Relaxed structures: Cmcm Zr3AlN(021) on P42/mnm GeO2(110)

2 cells of Zr3AlN(021) on 4 of GeO2(110), with [100] along [1-11]; the film is strained by +2.5% and −2.6% in the plane and +0.0% along its normal. The learned potential PET-MAD placed the film on the substrate, for up to three pairs of terminations. DFT then relaxed up to 6 Å on each side of the interface, with the rest of the substrate held and the rest of the film rigid, and the same atoms of each slab alone.

The interface (12 Al, 48 Ge, 12 N, 96 O and 36 Zr atoms), relaxed in r2SCAN+rVV10:
204
Lattice="2.8753 6.2219 0 -8.6258 6.2219 0 0 0 46.08" pbc="T T F"
O -0.003 0.003 6.768
O -5.753 6.225 6.768
O -2.878 6.225 6.768
O -0.003 6.225 6.768
Ge -7.191 6.22 7.842
Ge -4.315 6.22 7.842
Ge -1.44 6.22 7.842
Ge 1.435 6.22 7.842
O -1.438 1.957 7.866
O -4.315 4.259 7.857
O -1.44 4.259 7.857
O 1.436 4.259 7.857
O -7.189 8.179 7.866
O -4.314 8.179 7.866
O -1.438 8.179 7.866
O -4.315 10.481 7.857
Ge -2.877 3.109 8.152
Ge -0.002 3.109 8.152
Ge -5.752 9.331 8.152
Ge -2.877 9.331 8.152
O -5.75 6.217 9.208
O -2.875 6.217 9.208
O 0 6.217 9.208
O -5.75 12.438 9.208
O -2.876 3.111 9.949
O -0.001 3.111 9.949
O -5.751 9.333 9.949
O -2.876 9.333 9.949
O -1.438 1.223 11.134
O -4.313 4.997 11.138
O -1.438 4.997 11.138
O 1.438 4.997 11.138
Ge -5.751 6.221 11.08
Ge -2.876 6.221 11.08
Ge 0 6.221 11.08
Ge 2.875 6.221 11.08
O -7.189 7.445 11.134
O -4.313 7.445 11.134
O -1.438 7.445 11.134
O -4.313 11.219 11.138
Ge -1.438 3.11 11.189
Ge 1.437 3.11 11.189
Ge -4.313 9.332 11.189
Ge -1.438 9.332 11.189
O -2.875 3.111 12.346
O 0 3.111 12.346
O -5.75 9.333 12.346
O -2.875 9.333 12.346
O 0 0 13.036
O -5.751 6.222 13.036
O -2.875 6.222 13.036
O 0 6.222 13.036
O -1.438 1.901 14.246
Ge -2.875 3.111 14.246
Ge 0 3.111 14.246
O -4.313 4.321 14.246
O -1.438 4.321 14.246
O 1.438 4.321 14.246
Ge -7.188 6.222 14.246
Ge -4.313 6.222 14.246
Ge -1.438 6.222 14.246
Ge 1.438 6.222 14.246
O -7.188 8.123 14.246
O -4.313 8.123 14.246
O -1.438 8.123 14.246
Ge -5.75 9.333 14.246
Ge -2.875 9.333 14.246
O -4.313 10.543 14.246
O 0 0 15.456
O -5.751 6.222 15.456
O -2.875 6.222 15.456
O 0 6.222 15.456
O -2.875 3.111 16.147
O 0 3.111 16.147
O -5.75 9.333 16.147
O -2.875 9.333 16.147
Ge 0 0 17.357
O -1.438 1.21 17.357
Ge -4.313 3.111 17.357
Ge -1.438 3.111 17.357
Ge 1.438 3.111 17.357
O -4.313 5.012 17.357
O -1.438 5.012 17.357
O 1.438 5.012 17.357
Ge -5.751 6.222 17.357
Ge -2.875 6.222 17.357
Ge 0 6.222 17.357
O -7.188 7.432 17.357
O -4.313 7.432 17.357
O -1.438 7.432 17.357
Ge -4.313 9.333 17.357
O -4.313 11.234 17.357
O -2.875 3.111 18.567
O 0 3.111 18.567
O -5.75 9.333 18.567
O -2.875 9.333 18.567
O 0 0 19.258
O -5.751 6.222 19.258
O -2.875 6.222 19.258
O 0 6.222 19.258
O -1.428 1.92 20.397
Ge -2.853 3.086 20.412
Ge -2.896 9.324 20.402
Ge -5.765 9.351 20.449
Ge 0.007 3.099 20.472
O -1.445 4.312 20.499
O 1.436 4.319 20.518
Ge -4.326 6.238 20.483
Ge -1.43 6.207 20.469
Ge 1.468 6.242 20.501
Ge -7.224 6.253 20.544
O -7.166 8.138 20.456
O -4.333 8.144 20.465
O -1.455 8.134 20.482
O -4.308 10.541 20.539
O -4.318 4.293 20.595
O -0.017 0.108 21.68
O -2.901 6.268 21.674
O 0.011 6.272 21.664
O -5.722 6.278 21.785
O -2.769 2.79 22.367
O 0.027 2.962 22.384
O -5.797 9.247 22.432
O -2.953 9.172 22.401
O -1.441 4.811 23.204
Ge -1.391 9.25 23.207
O -4.478 11.236 23.408
O 1.463 5.097 23.52
Ge 1.406 3.183 23.573
O -4.189 4.767 23.605
Ge -2.693 6.074 23.625
Ge -0.078 6.191 23.631
Ge -4.372 9.427 23.559
Ge -1.344 3.113 23.67
Ge -5.815 6.21 23.725
O -7.238 7.504 23.863
O -1.417 1.393 24.193
O -4.533 7.723 24.176
Ge -5.764 12.41 24.161
O 0.063 3.472 24.843
O -1.377 8.514 24.787
O -3.429 9.723 25.118
O -6.14 9.44 25.202
O -2.411 3.647 25.323
Zr -4.455 4.436 25.884
Zr -2.976 7.656 25.962
Zr -6.03 7.305 26.347
Zr 0.144 7.949 26.324
Al 1.042 3.544 26.404
Al -0.181 0.479 26.634
Zr -1.383 4.91 26.612
Zr -4.742 10.389 26.669
N -5.795 5.18 27.487
N -4.402 8.316 27.529
Zr 1.213 5.432 28.55
Zr -4.13 6.237 28.529
Zr -0.22 2.386 28.585
Zr -2.713 9.399 28.637
Al -2.812 3.607 28.717
Al -1.318 6.885 28.666
Zr -7.229 5.904 29.197
Zr -5.803 8.97 29.22
N -0.54 0.625 30.008
N 0.904 3.732 30.004
Zr -1.046 4.738 30.691
Zr 0.407 7.802 30.741
Al -5.451 6.91 31.161
Al -4.014 10.021 31.161
Zr 0.576 2 31.407
Zr -4.116 4.336 31.378
Zr 2.014 5.111 31.407
Zr -2.678 7.447 31.378
N -2.407 5.398 32.394
N -0.97 8.509 32.394
Zr -2.138 3.349 33.406
Zr -6.829 5.678 33.375
Zr -0.7 6.46 33.406
Zr -5.391 8.789 33.375
Al -0.803 0.772 33.618
Al 0.634 3.883 33.618
Zr -3.792 6.088 34.065
Zr -2.355 9.199 34.065
N -5.703 7.054 34.826
N -4.265 10.165 34.826
Zr -7.638 8.028 35.514
Zr -6.201 11.139 35.514
Al -3.463 3.984 36.03
Al -2.026 7.095 36.03
Zr -0.692 4.536 36.239
Zr 0.746 7.647 36.239
Zr -6.051 5.343 36.266
Zr -4.614 8.454 36.266
N -0.358 2.473 37.193
N 1.08 5.584 37.193
Zr -0.055 0.426 38.126
Zr 1.383 3.537 38.126
Zr -3.31 5.768 38.429
Zr -1.872 8.879 38.429
Al -5.908 7.218 38.528
Al -4.47 10.329 38.528
Zr -1.648 3.082 38.932
Zr -0.21 6.193 38.932
N -3.435 3.931 39.349
N -1.998 7.042 39.349

The strained slab of Cmcm Zr3AlN(021) alone (12 Al, 12 N and 36 Zr atoms), relaxed in r2SCAN+rVV10:
60
Lattice="2.8753 6.2219 0 -8.6258 6.2219 0 0 0 26.88" pbc="T T F"
Zr -4.4 4.492 6.767
Zr -2.957 7.608 6.776
Al -0.204 0.39 7.023
Al 1.213 3.459 7.02
Zr -6.044 7.163 7.335
Zr -4.62 10.281 7.336
Zr -1.417 4.944 7.37
Zr 0.039 8.095 7.364
N -5.795 5.145 8.337
N -4.358 8.259 8.338
Zr -0.256 2.356 9.236
Zr 1.194 5.461 9.223
Zr -4.127 6.246 9.405
Zr -2.692 9.359 9.404
Al -2.807 3.704 9.499
Al -1.362 6.816 9.481
Zr -7.252 5.868 9.952
Zr -5.814 8.979 9.952
N -0.55 0.616 10.698
N 0.889 3.73 10.698
Zr -1.037 4.718 11.457
Zr 0.398 7.823 11.458
Al -5.469 6.91 11.911
Al -4.031 10.021 11.911
Zr -4.133 4.336 12.128
Zr -2.696 7.447 12.128
Zr 0.559 2.001 12.157
Zr 1.996 5.111 12.157
N -2.425 5.398 13.145
N -0.987 8.509 13.145
Zr -6.847 5.678 14.125
Zr -5.409 8.789 14.125
Zr -2.155 3.349 14.156
Zr -0.718 6.46 14.156
Al -0.821 0.772 14.368
Al 0.617 3.883 14.368
Zr -3.81 6.088 14.815
Zr -2.372 9.199 14.815
N -5.721 7.054 15.576
N -4.283 10.165 15.576
Zr -7.656 8.028 16.265
Zr -6.218 11.139 16.265
Al -3.481 3.984 16.78
Al -2.043 7.095 16.78
Zr -0.71 4.537 16.99
Zr -6.069 5.343 17.016
Zr 0.728 7.647 16.99
Zr -4.631 8.454 17.016
N -0.375 2.473 17.944
N 1.062 5.584 17.944
Zr -0.072 0.426 18.876
Zr 1.366 3.537 18.876
Zr -3.327 5.768 19.179
Zr -1.89 8.879 19.179
Al -5.926 7.219 19.278
Al -4.488 10.329 19.278
Zr -1.665 3.082 19.683
Zr -0.228 6.193 19.683
N -3.453 3.932 20.099
N -2.015 7.042 20.099

The interface (12 Al, 48 Ge, 12 N, 96 O and 36 Zr atoms), relaxed in r2SCAN+rVV10:
204
Lattice="2.8753 6.2219 0 -8.6258 6.2219 0 0 0 44.8" pbc="T T F"
O -0.003 0.003 6.527
O -5.753 6.225 6.527
O -2.878 6.225 6.527
O -0.003 6.225 6.527
O -1.438 1.957 7.626
O -4.315 4.259 7.617
O -1.44 4.259 7.617
O 1.436 4.259 7.617
Ge -7.191 6.22 7.602
Ge -4.315 6.22 7.602
Ge -1.44 6.22 7.602
Ge 1.435 6.22 7.602
O -7.189 8.179 7.626
O -4.314 8.179 7.626
O -1.438 8.179 7.626
O -4.315 10.481 7.617
Ge -2.877 3.109 7.912
Ge -0.002 3.109 7.912
Ge -5.752 9.331 7.912
Ge -2.877 9.331 7.912
O -5.75 6.217 8.968
O -2.875 6.217 8.968
O 0 6.217 8.968
O -5.75 12.438 8.968
O -2.876 3.111 9.709
O -0.001 3.111 9.709
O -5.751 9.333 9.709
O -2.876 9.333 9.709
Ge -5.751 6.221 10.84
Ge -2.876 6.221 10.84
Ge 0 6.221 10.84
Ge 2.875 6.221 10.84
O -1.438 1.223 10.893
Ge -1.438 3.11 10.948
Ge 1.437 3.11 10.948
O -4.313 4.997 10.898
O -1.438 4.997 10.898
O 1.438 4.997 10.898
O -7.189 7.445 10.893
O -4.313 7.445 10.893
O -1.438 7.445 10.893
Ge -4.313 9.332 10.948
Ge -1.438 9.332 10.948
O -4.313 11.219 10.898
O -2.875 3.111 12.105
O 0 3.111 12.105
O -5.75 9.333 12.105
O -2.875 9.333 12.105
O 0 0 12.796
O -5.751 6.222 12.796
O -2.875 6.222 12.796
O 0 6.222 12.796
O -1.438 1.901 14.006
Ge -2.875 3.111 14.006
Ge 0 3.111 14.006
O -4.313 4.321 14.006
O -1.438 4.321 14.006
O 1.438 4.321 14.006
Ge -7.188 6.222 14.006
Ge -4.313 6.222 14.006
Ge -1.438 6.222 14.006
Ge 1.438 6.222 14.006
O -7.188 8.123 14.006
O -4.313 8.123 14.006
O -1.438 8.123 14.006
Ge -5.75 9.333 14.006
Ge -2.875 9.333 14.006
O -4.313 10.543 14.006
O 0 0 15.216
O -5.751 6.222 15.216
O -2.875 6.222 15.216
O 0 6.222 15.216
O -2.875 3.111 15.907
O 0 3.111 15.907
O -5.75 9.333 15.907
O -2.875 9.333 15.907
Ge 0 0 17.117
O -1.438 1.21 17.117
Ge -4.313 3.111 17.117
Ge -1.438 3.111 17.117
Ge 1.438 3.111 17.117
O -4.313 5.012 17.117
O -1.438 5.012 17.117
O 1.438 5.012 17.117
Ge -5.751 6.222 17.117
Ge -2.875 6.222 17.117
Ge 0 6.222 17.117
O -7.188 7.432 17.117
O -4.313 7.432 17.117
O -1.438 7.432 17.117
Ge -4.313 9.333 17.117
O -4.313 11.234 17.117
O -2.875 3.111 18.327
O 0 3.111 18.327
O -5.75 9.333 18.327
O -2.875 9.333 18.327
O 0 0 19.018
O -5.751 6.222 19.018
O -2.875 6.222 19.018
O 0 6.222 19.018
Ge -2.878 3.122 20.164
Ge 0.007 3.116 20.186
O -4.317 4.315 20.172
O -1.425 4.321 20.218
O 1.431 4.316 20.182
Ge 1.46 6.213 20.243
O -1.433 8.124 20.238
Ge -5.752 9.341 20.176
Ge -2.875 9.335 20.186
O -4.31 10.539 20.188
O -1.428 1.913 20.266
Ge -7.195 6.215 20.275
Ge -4.307 6.207 20.267
Ge -1.45 6.227 20.251
O -7.191 8.126 20.259
O -4.318 8.121 20.266
O -5.751 6.181 21.494
O -2.869 6.158 21.49
O 0.036 6.215 21.468
O -5.764 12.387 21.493
O -2.902 3.218 22.052
O 0.019 3.247 22.134
O -2.873 9.435 22.07
O -5.773 9.469 22.064
Ge -1.497 3.277 23.129
O -7.221 7.516 23.131
O -1.43 7.527 23.111
O -4.257 7.528 23.219
Ge -4.33 9.353 23.166
Ge -4.325 3.123 23.258
Ge 0.026 6.421 23.335
Ge -7.163 9.366 23.272
O -1.379 1.431 23.361
Ge -5.752 6.36 23.439
O -4.351 4.919 23.497
O -1.278 5.035 23.52
O 1.377 5.056 23.568
Ge -8.588 6.294 23.624
Ge -2.844 6.258 23.609
O -4.265 11.124 23.6
O -5.722 9.146 24.515
O -2.757 3.255 24.581
O -2.807 9.106 24.598
O 0.36 3.059 24.827
N -0.082 6.814 25.218
Zr -5.905 4.708 25.74
Zr -4.414 7.648 25.783
Zr -1.337 1.901 25.857
Zr 0.335 5.002 26.005
Al -6.957 8.645 26.068
Al -5.535 12.075 26.252
Zr -2.898 4.851 26.373
Zr -1.463 7.968 26.41
N -1.169 3.778 27.068
N -4.724 5.916 27.155
N -3.403 9.027 27.217
Zr -5.282 9.912 28.046
Zr -6.619 6.846 28.104
Al -2.521 2.766 28.352
Al -1.061 5.929 28.457
Zr -5.061 4.119 28.602
Zr 0.258 3.279 28.667
Zr 1.689 6.409 28.673
Zr -3.606 7.202 28.669
N 0.535 1.262 29.711
N 1.978 4.394 29.708
Zr -2.437 4.678 30.661
Zr -1 7.788 30.661
Zr -6.372 8.571 30.691
Zr -4.934 11.682 30.691
Al -5.037 5.993 30.904
Al -3.6 9.104 30.904
Zr -0.838 1.977 31.351
Zr 0.6 5.088 31.351
N -2.766 2.936 32.104
N -1.329 6.047 32.104
Zr -4.692 3.9 32.854
Zr -3.254 7.011 32.854
Al 0.947 2.994 33.297
Al 2.385 6.105 33.297
Zr -1.651 4.306 33.543
Zr -6.343 6.641 33.513
Zr -0.214 7.417 33.543
Zr -4.906 9.752 33.513
N -6.075 4.592 34.517
N -4.638 7.703 34.517
Zr -0.453 1.771 35.481
Zr 0.985 4.882 35.481
Zr -4.372 5.654 35.606
Zr -2.935 8.765 35.606
Al -3.066 3.1 35.694
Al -1.628 6.211 35.694
Zr -6.044 8.405 36.164
Zr -4.606 11.516 36.164
N 0.692 3.132 36.943
N 2.13 6.243 36.943
Zr -1.253 4.108 37.584
Zr 0.185 7.219 37.584
Zr -4.299 3.735 38.248
Al -5.697 6.315 38.209
Zr -2.861 6.846 38.248
Al -4.26 9.426 38.209
Zr 0.297 1.428 38.312
Zr 1.735 4.539 38.312

The strained slab of Cmcm Zr3AlN(021) alone (12 Al, 12 N and 36 Zr atoms), relaxed in r2SCAN+rVV10:
60
Lattice="2.8753 6.2219 0 -8.6258 6.2219 0 0 0 26.88" pbc="T T F"
N -1.314 4.144 6.918
N 0.133 7.268 6.919
Zr -1.094 2.17 7.403
Zr 0.322 5.29 7.401
Zr -5.777 4.474 7.58
Zr -4.334 7.593 7.58
Al -6.845 8.935 7.702
Al -5.442 11.972 7.707
Zr -2.763 4.895 8.152
Zr -1.321 8.013 8.154
N -4.722 5.875 8.934
N -3.277 8.982 8.942
Zr -6.611 6.839 9.736
Zr -5.159 9.942 9.762
Al -2.408 2.802 10.12
Al -0.973 5.912 10.118
Zr 0.378 3.34 10.344
Zr 1.814 6.449 10.345
Zr -5.012 4.137 10.384
Zr -3.578 7.243 10.384
N -8.004 7.527 11.367
N -6.567 10.639 11.371
Zr -2.353 4.692 12.347
Zr -0.915 7.803 12.347
Zr -6.288 8.585 12.377
Zr -4.85 11.696 12.377
Al -4.953 6.008 12.59
Al -3.516 9.119 12.59
Zr -0.754 1.991 13.037
Zr 0.684 5.102 13.037
N -2.682 2.951 13.79
N -1.244 6.062 13.79
Zr -4.608 3.914 14.54
Zr -3.17 7.026 14.54
Al 1.031 3.008 14.982
Al 2.469 6.119 14.982
Zr -1.567 4.32 15.228
Zr -6.259 6.656 15.199
Zr -0.129 7.431 15.228
Zr -4.822 9.767 15.199
N -5.991 4.607 16.203
N -4.554 7.718 16.203
Zr -0.368 1.785 17.166
Zr 1.069 4.896 17.166
Zr -4.288 5.668 17.292
Zr -2.851 8.779 17.292
Al -2.981 3.115 17.38
Al -1.544 6.225 17.38
Zr -5.96 8.42 17.85
Zr -4.522 11.531 17.85
N 0.777 3.147 18.629
N 2.214 6.258 18.629
Zr -1.169 4.123 19.27
Zr 0.269 7.234 19.27
Zr -4.215 3.75 19.934
Al -5.613 6.33 19.895
Zr -2.777 6.861 19.934
Al -4.176 9.441 19.895
Zr 0.381 1.443 19.998
Zr 1.819 4.554 19.998

The interface (12 Al, 48 Ge, 12 N, 96 O and 36 Zr atoms), relaxed in r2SCAN+rVV10:
204
Lattice="2.8753 6.2219 0 -8.6258 6.2219 0 0 0 46.08" pbc="T T F"
O -0.003 0.003 6.949
O -5.753 6.225 6.949
O -2.878 6.225 6.949
O -0.003 6.225 6.949
O -1.438 1.957 8.047
O -4.315 4.259 8.038
O -1.44 4.259 8.038
O 1.436 4.259 8.038
Ge -7.191 6.22 8.024
Ge -4.315 6.22 8.024
Ge -1.44 6.22 8.024
Ge 1.435 6.22 8.024
O -7.189 8.179 8.047
O -4.314 8.179 8.047
O -1.438 8.179 8.047
O -4.315 10.481 8.038
Ge -2.877 3.109 8.334
Ge -0.002 3.109 8.334
Ge -5.752 9.331 8.334
Ge -2.877 9.331 8.334
O -5.75 6.217 9.389
O -2.875 6.217 9.389
O 0 6.217 9.389
O -5.75 12.438 9.389
O -2.876 3.111 10.131
O -0.001 3.111 10.131
O -5.751 9.333 10.131
O -2.876 9.333 10.131
O -1.438 1.223 11.315
O -4.313 4.997 11.319
O -1.438 4.997 11.319
O 1.438 4.997 11.319
Ge -5.751 6.221 11.261
Ge -2.876 6.221 11.261
Ge 0 6.221 11.261
Ge 2.875 6.221 11.261
O -7.189 7.445 11.315
O -4.313 7.445 11.315
O -1.438 7.445 11.315
O -4.313 11.219 11.319
Ge -1.438 3.11 11.37
Ge 1.437 3.11 11.37
Ge -4.313 9.332 11.37
Ge -1.438 9.332 11.37
O -2.875 3.111 12.527
O 0 3.111 12.527
O -5.75 9.333 12.527
O -2.875 9.333 12.527
O 0 0 13.217
O -5.751 6.222 13.217
O -2.875 6.222 13.217
O 0 6.222 13.217
O -1.438 1.901 14.428
Ge -2.875 3.111 14.428
Ge 0 3.111 14.428
O -4.313 4.321 14.428
O -1.438 4.321 14.428
O 1.438 4.321 14.428
Ge -7.188 6.222 14.428
Ge -4.313 6.222 14.428
Ge -1.438 6.222 14.428
Ge 1.438 6.222 14.428
O -7.188 8.123 14.428
O -4.313 8.123 14.428
O -1.438 8.123 14.428
Ge -5.75 9.333 14.428
Ge -2.875 9.333 14.428
O -4.313 10.543 14.428
O 0 0 15.638
O -5.751 6.222 15.638
O -2.875 6.222 15.638
O 0 6.222 15.638
O -2.875 3.111 16.328
O 0 3.111 16.328
O -5.75 9.333 16.328
O -2.875 9.333 16.328
Ge 0 0 17.539
O -1.438 1.21 17.539
Ge -4.313 3.111 17.539
Ge -1.438 3.111 17.539
Ge 1.438 3.111 17.539
O -4.313 5.012 17.539
O -1.438 5.012 17.539
O 1.438 5.012 17.539
Ge -5.751 6.222 17.539
Ge -2.875 6.222 17.539
Ge 0 6.222 17.539
O -7.188 7.432 17.539
O -4.313 7.432 17.539
O -1.438 7.432 17.539
Ge -4.313 9.333 17.539
O -4.313 11.234 17.539
O -2.875 3.111 18.749
O 0 3.111 18.749
O -5.75 9.333 18.749
O -2.875 9.333 18.749
O 0 0 19.439
O -5.751 6.222 19.439
O -2.875 6.222 19.439
O 0 6.222 19.439
Ge -2.868 3.116 20.618
Ge 0.017 3.12 20.634
Ge -7.136 6.212 20.65
Ge 1.432 6.231 20.619
Ge -2.893 9.336 20.627
O -4.334 10.527 20.649
O -1.421 1.916 20.653
O -4.312 4.299 20.667
O -1.419 4.329 20.667
O 1.437 4.332 20.661
Ge -4.36 6.222 20.71
Ge -1.444 6.225 20.673
O -7.191 8.137 20.655
O -4.32 8.126 20.668
O -1.443 8.121 20.682
Ge -5.756 9.327 20.656
O -8.609 6.222 21.836
O -5.783 6.181 21.843
O -2.894 6.215 21.91
O 0.049 6.272 21.893
O -2.821 3.133 22.515
O 0.058 3.074 22.582
O -2.927 9.329 22.554
O -5.788 9.393 22.609
Ge -4.301 3.121 23.588
Ge -8.567 6.191 23.613
Ge -1.376 3.188 23.73
O -1.34 5.023 23.657
O -4.474 7.423 23.703
Ge 1.417 3.1 23.848
Ge -2.922 6.258 23.802
O -1.391 7.541 23.778
Ge -4.355 9.277 23.776
O -1.315 1.23 23.898
O 1.505 5.028 23.903
Ge 0.05 6.25 23.854
O -4.356 4.883 23.979
O -7.243 7.418 23.98
O -4.319 11.216 23.993
Ge -5.763 6.263 24.573
O -2.776 3.062 24.981
O -0.075 3.259 25.134
O -2.974 9.188 25.077
O -5.785 9.262 25.105
N -0.071 6.484 25.754
Zr -3.366 4.777 26.189
Zr -1.928 7.518 26.173
Zr -1.736 1.754 26.69
Al -7.724 6.68 26.837
Al -6.216 9.768 26.813
Zr -0.234 4.81 26.942
Zr -3.345 10.329 26.982
Zr -4.956 7.172 27.172
N -2.143 3.858 27.666
N -3.097 8.235 27.936
N -4.605 5.166 28.004
Zr -4.111 3.041 28.82
Zr -2.731 6.092 28.915
Zr -6.069 11.584 28.924
Zr -7.395 8.438 28.967
Al 0.041 6.697 29.136
Al -1.34 3.473 29.304
Zr -5.885 5.754 29.729
Zr -4.395 8.909 29.659
N -7.801 6.723 30.414
N -6.335 9.85 30.392
Zr -1.078 1.473 31.146
Zr 0.359 4.584 31.146
Al -4.065 6.789 31.589
Al -2.628 9.9 31.589
Zr -2.73 4.214 31.806
Zr -1.292 7.325 31.806
Zr -6.664 8.101 31.835
Zr -5.226 11.212 31.835
N -2.459 2.166 32.822
N -1.022 5.277 32.822
Zr -0.752 3.228 33.834
Zr -5.443 5.556 33.803
Zr 0.686 6.339 33.834
Zr -4.006 8.667 33.803
Al -8.043 6.872 34.046
Al -6.606 9.983 34.046
Zr -3.83 2.841 34.529
Zr -2.392 5.952 34.529
N -4.323 6.934 35.254
N -2.885 10.045 35.254
Zr -6.251 7.907 35.992
Zr -4.814 11.018 35.992
Al -2.075 3.855 36.492
Al -0.637 6.966 36.492
Zr -0.753 1.308 36.564
Zr 0.685 4.419 36.564
Zr -4.633 5.207 36.718
Zr -3.196 8.318 36.718
N 0.929 2.393 37.594
N 2.367 5.504 37.594
Zr -3.455 2.592 38.624
Zr -2.017 5.703 38.624
Zr -7.479 6.603 38.635
Zr -6.041 9.714 38.635
Al -4.662 7.161 38.938
Al -3.224 10.272 38.938
Zr -0.504 3.07 39.168
Zr 0.934 6.181 39.168

The strained slab of Cmcm Zr3AlN(021) alone (12 Al, 12 N and 36 Zr atoms), relaxed in r2SCAN+rVV10:
60
Lattice="2.8753 6.2219 0 -8.6258 6.2219 0 0 0 26.88" pbc="T T F"
N -1.049 3.769 6.815
N 0.389 6.88 6.815
Zr -2.829 4.61 7.278
Zr -1.391 7.722 7.278
Al -7.164 6.688 7.593
Al -5.728 9.795 7.592
Zr -1.147 1.917 7.746
Zr 0.29 5.027 7.746
Zr -4.431 7.279 8.003
Zr -2.995 10.39 8.003
N -4.154 5.247 8.954
N -2.717 8.358 8.954
Zr -7.079 8.603 9.834
Zr -5.641 11.714 9.833
Zr -3.825 3.186 9.934
Zr -2.387 6.296 9.934
Al -1.055 3.736 10.115
Al 0.383 6.847 10.115
Zr -5.513 5.922 10.614
Zr -4.075 9.033 10.614
N -7.447 6.897 11.305
N -6.009 10.009 11.305
Zr -0.72 1.635 12.073
Zr 0.718 4.746 12.073
Al -5.145 3.84 12.516
Al -3.707 6.951 12.516
Zr -2.372 4.377 12.732
Zr -0.934 7.488 12.732
Zr -6.305 8.263 12.762
Zr -4.868 11.374 12.762
N -2.101 2.328 13.749
N -0.663 5.439 13.749
Zr -5.085 5.718 14.73
Zr -3.647 8.829 14.73
Zr -0.394 3.39 14.76
Zr 1.044 6.501 14.76
Al -7.685 7.034 14.973
Al -6.247 10.145 14.973
Zr -3.471 3.003 15.455
Zr -2.034 6.114 15.455
N -5.402 3.985 16.181
N -3.964 7.096 16.181
Zr -5.893 8.069 16.919
Zr -4.455 11.18 16.919
Al -1.717 4.017 17.418
Al -0.279 7.128 17.418
Zr -0.395 1.47 17.491
Zr 1.043 4.581 17.491
Zr -4.275 5.37 17.645
Zr -2.837 8.481 17.645
N -7.339 8.778 18.521
N -5.901 11.889 18.521
Zr -3.096 2.754 19.551
Zr -1.659 5.865 19.551
Zr -7.12 6.766 19.561
Zr -5.683 9.877 19.561
Al -5.741 4.212 19.865
Al -4.303 7.323 19.865
Zr -0.146 3.232 20.095
Zr 1.292 6.343 20.095
